Relaxed surfaces of Pt2SbTe3 (C2/m)

Miller indices refer to the conventional cell with roughly a = 14.1 Å, b = 8.1 Å, c = 5.2 Å, beta = 90.5°. A slab's termination, or an adsorbate's site, needn't be the most stable one. Unless it was free, the lattice is the bulk crystal's, which may come from another functional.

A (001) slab (8 Pt, 4 Sb and 12 Te atoms), relaxed in r2SCAN:
24
Lattice="8.1149 0 0 -4.0575 7.0232 0 0 0 22.4611" pbc="T T F"
Te 0 5.961 7.105
Te 2.022 2.426 7.26
Te 6.093 2.426 7.26
Sb 4.057 5.973 7.281
Pt 2.043 0.098 8.577
Pt 6.072 0.098 8.577
Pt 0 3.62 8.574
Pt 4.057 3.598 8.587
Sb 0 1.241 9.866
Te -2.045 4.799 9.879
Te 2.045 4.799 9.879
Te 4.057 1.219 10.021
Te 0 6.045 12.44
Te 2.012 2.465 12.583
Te 6.103 2.465 12.583
Sb 4.057 6.023 12.595
Pt 2.043 0.143 13.884
Pt 6.072 0.143 13.884
Pt 4.057 3.644 13.887
Pt 0 3.666 13.875
Sb 0 1.291 15.18
Te -2.035 4.839 15.201
Te 2.035 4.839 15.201
Te 4.057 1.303 15.356

A (001) slab with C added as an adsorbate (1 C, 8 Pt, 4 Sb and 12 Te atoms), relaxed in r2SCAN with the first 12 atoms held:
25
Lattice="-4.0575 7.0232 0 -4.0575 -7.0232 0 0 0 22.4611" pbc="T T F"
Te -4.057 -1.062 5.855
Te -6.093 2.426 6.01
Te -2.022 2.426 6.01
Sb -4.057 5.973 6.031
Pt -4.057 -3.403 7.324
Pt -6.072 0.098 7.327
Pt -2.043 0.098 7.327
Pt -4.057 3.598 7.337
Sb -4.057 -5.782 8.616
Te -6.103 -2.224 8.629
Te -2.012 -2.224 8.629
Te -4.057 1.219 8.771
Te -4.012 -1 11.251
Te -6.122 2.505 11.41
Te -2.128 2.505 11.44
Sb -4.031 6.16 11.505
Pt -4.124 -3.333 12.745
Pt -5.969 0.14 12.698
Pt -2.078 0.184 12.705
Pt -4.118 3.763 12.727
Te -2.09 -2.12 14.037
Te -6.131 -2.159 14.063
C -6.822 1.108 14.211
Sb -4.764 -5.389 14.477
Te -5.07 1.627 15.092

A (001) slab with C added as an adsorbate (1 C, 8 Pt, 4 Sb and 12 Te atoms), relaxed in r2SCAN with the first 12 atoms held:
25
Lattice="-4.0575 7.0232 0 -4.0575 -7.0232 0 0 0 22.4611" pbc="T T F"
Te -4.057 -1.062 5.855
Te -6.093 2.426 6.01
Te -2.022 2.426 6.01
Sb -4.057 5.973 6.031
Pt -4.057 -3.403 7.324
Pt -6.072 0.098 7.327
Pt -2.043 0.098 7.327
Pt -4.057 3.598 7.337
Sb -4.057 -5.782 8.616
Te -6.103 -2.224 8.629
Te -2.012 -2.224 8.629
Te -4.057 1.219 8.771
Te -3.957 -0.845 11.339
Te -6.129 2.419 11.343
Te -1.962 2.53 11.46
Sb -3.947 5.956 11.519
Pt -3.963 -3.264 12.733
Pt -6.008 0.171 12.714
Pt -1.875 0.174 12.705
Pt -4.116 3.575 12.74
Sb -3.971 -5.632 14.026
Te -1.95 -2.127 14.057
C -2.914 3.882 14.28
Te -5.467 -1.747 14.426
Te -3.049 2.15 15.294

A (001) slab (8 Pt, 4 Sb and 12 Te atoms), relaxed in r2SCAN with the first 12 atoms held:
24
Lattice="-4.0575 7.0232 0 -4.0575 -7.0232 0 0 0 22.4611" pbc="T T F"
Te -4.057 -1.062 5.855
Te -6.093 2.426 6.01
Te -2.022 2.426 6.01
Sb -4.057 5.973 6.031
Pt -4.057 -3.403 7.324
Pt -6.072 0.098 7.327
Pt -2.043 0.098 7.327
Pt -4.057 3.598 7.337
Sb -4.057 -5.782 8.616
Te -6.103 -2.224 8.629
Te -2.012 -2.224 8.629
Te -4.057 1.219 8.771
Te -4.067 -0.913 11.208
Te -6.114 2.527 11.359
Te -2.022 2.528 11.358
Sb -4.069 6.08 11.365
Pt -4.067 -3.297 12.649
Pt -6.082 0.203 12.652
Pt -2.051 0.205 12.654
Pt -4.066 3.703 12.661
Sb -4.065 -5.675 13.959
Te -6.103 -2.122 13.976
Te -2.029 -2.122 13.976
Te -4.067 1.362 14.132

A (001) slab with CH3 added as an adsorbate (1 C, 3 H, 8 Pt, 4 Sb and 12 Te atoms), relaxed in r2SCAN with the first 12 atoms held:
28
Lattice="-4.0575 7.0232 0 -4.0575 -7.0232 0 0 0 22.4611" pbc="T T F"
Te -4.057 -1.062 5.855
Te -6.093 2.426 6.01
Te -2.022 2.426 6.01
Sb -4.057 5.973 6.031
Pt -4.057 -3.403 7.324
Pt -6.072 0.098 7.327
Pt -2.043 0.098 7.327
Pt -4.057 3.598 7.337
Sb -4.057 -5.782 8.616
Te -6.103 -2.224 8.629
Te -2.012 -2.224 8.629
Te -4.057 1.219 8.771
Te -4.061 -1.064 11.29
Te -6.072 2.417 11.341
Te -2.048 2.417 11.34
Sb -4.06 5.946 11.347
Pt -4.06 -3.404 12.69
Pt -6.064 0.083 12.692
Pt -2.057 0.083 12.692
Pt -4.06 3.597 12.681
Sb -4.061 -5.786 13.846
Te -6.105 -2.238 14.012
Te -2.015 -2.238 14.011
Te -4.06 1.262 14.174
C -4.056 -5.856 16.008
H -4.107 -6.899 16.315
H -3.134 -5.399 16.363
H -4.923 -5.309 16.37

A (001) slab with CH3 added as an adsorbate (1 C, 3 H, 8 Pt, 4 Sb and 12 Te atoms), relaxed in r2SCAN with the first 12 atoms held:
28
Lattice="-4.0575 7.0232 0 -4.0575 -7.0232 0 0 0 22.4611" pbc="T T F"
Te -4.057 -1.062 5.855
Te -6.093 2.426 6.01
Te -2.022 2.426 6.01
Sb -4.057 5.973 6.031
Pt -4.057 -3.403 7.324
Pt -6.072 0.098 7.327
Pt -2.043 0.098 7.327
Pt -4.057 3.598 7.337
Sb -4.057 -5.782 8.616
Te -6.103 -2.224 8.629
Te -2.012 -2.224 8.629
Te -4.057 1.219 8.771
Te -4.056 -0.937 11.233
Te -6.123 2.496 11.363
Te -1.994 2.497 11.363
Sb -4.057 6.049 11.358
Pt -4.058 -3.327 12.675
Pt -6.121 0.161 12.69
Pt -1.993 0.162 12.691
Pt -4.058 3.692 12.689
Sb -4.057 -5.696 14.012
Te -6.099 -2.156 14.003
Te -2.016 -2.155 14.003
Te -4.057 1.335 14.05
C -4.061 1.563 16.215
H -5.071 1.829 16.514
H -3.359 2.354 16.463
H -3.758 0.617 16.652
